Relaxed structures: PtS2 on TiNBr

In the stack, the two sheets are strained by up to about 3% to share a cell.

The stack (Br12N12Pt8S16Ti12), relaxed in r2SCAN+rVV10:
60
Lattice="6.883 0 0 3.4415 11.9907 0 0 0 25.4105" pbc="T T F"
Br 3.441 1.999 7.04
Br 6.882 1.999 7.04
Br 3.441 5.996 7.041
Br 6.883 5.996 7.041
Br 3.442 9.992 7.04
Br 6.883 9.992 7.04
Ti 1.72 1.999 9.017
Ti 5.162 1.999 9.017
Ti 1.72 5.995 9.017
Ti 5.162 5.995 9.017
Ti 5.162 9.993 9.015
Ti 8.604 9.993 9.015
N 1.72 0 9.409
N 5.161 0 9.409
N 1.722 3.997 9.41
N 5.163 3.997 9.41
N 5.161 7.994 9.405
N 8.602 7.994 9.405
N 3.441 1.998 10.074
N 6.883 1.998 10.074
N 3.441 5.995 10.074
N 6.883 5.995 10.074
N 3.441 9.993 10.071
N 6.882 9.993 10.071
Ti 0 -0.001 10.465
Ti 3.441 -0.001 10.465
Ti 3.44 3.996 10.466
Ti 6.882 3.996 10.466
Ti 3.441 7.996 10.461
Ti 6.883 7.996 10.461
Br 1.729 3.995 12.447
Br 5.17 3.995 12.447
Br 5.156 8.006 12.435
Br 8.597 8.006 12.435
Br 5.159 11.983 12.441
Br 8.6 11.983 12.441
S 2.035 1.181 15.877
S 5.476 1.181 15.877
S 3.748 4.172 15.88
S 7.19 4.172 15.88
S 5.475 7.163 15.884
S 8.917 7.163 15.884
S 3.751 10.165 15.866
S 7.192 10.165 15.866
Pt 0.312 0.17 17.159
Pt 3.753 0.17 17.159
Pt 2.03 3.168 17.167
Pt 5.471 3.168 17.167
Pt 3.753 6.164 17.17
Pt 7.194 6.164 17.17
Pt 5.473 9.162 17.16
Pt 8.914 9.162 17.16
S 5.474 11.156 18.446
S 8.916 11.156 18.446
S 3.751 2.16 18.453
S 7.193 2.16 18.453
S 2.032 5.16 18.457
S 5.474 5.16 18.457
S 3.752 8.162 18.452
S 7.193 8.162 18.452
